Relaxed structures: I4/mmm Pt2Si(112) on Pm-3m FeCo(110)

1 cell of Pt2Si(112) on 2 of FeCo(110), with [11-1] along [1-10]; the film is strained by +1.6% and −1.9% in the plane and +0.4% along its normal. The learned potential PET-MAD placed the film on the substrate, for up to three pairs of terminations. DFT then relaxed up to 6 Å on each side of the interface, with the rest of the substrate held and the rest of the film rigid, and the same atoms of each slab alone.

The strained slab of I4/mmm Pt2Si(112) alone (12 Pt and 6 Si atoms), relaxed in r2SCAN+rVV10:
18
Lattice="0 3.9993 0 -5.6559 0 0 0 0 24" pbc="T T F"
Si -4.242 0.077 6.909
Pt -5.592 2.076 7.051
Pt -2.893 2.076 7.051
Si -1.414 2.077 8.942
Pt -2.823 0.077 9.001
Pt -0.005 0.077 9.001
Si -4.242 0.078 10.977
Pt -2.822 2.078 10.995
Pt -0.006 2.077 10.995
Pt -5.651 0.078 13.002
Pt -2.834 0.079 13.003
Si -1.414 2.076 13.012
Pt -5.653 2.096 14.994
Pt -2.833 2.095 14.994
Si -4.241 0.093 15.082
Pt -2.785 0.102 16.968
Pt -0.032 0.104 16.97
Si -1.41 2.104 17.076
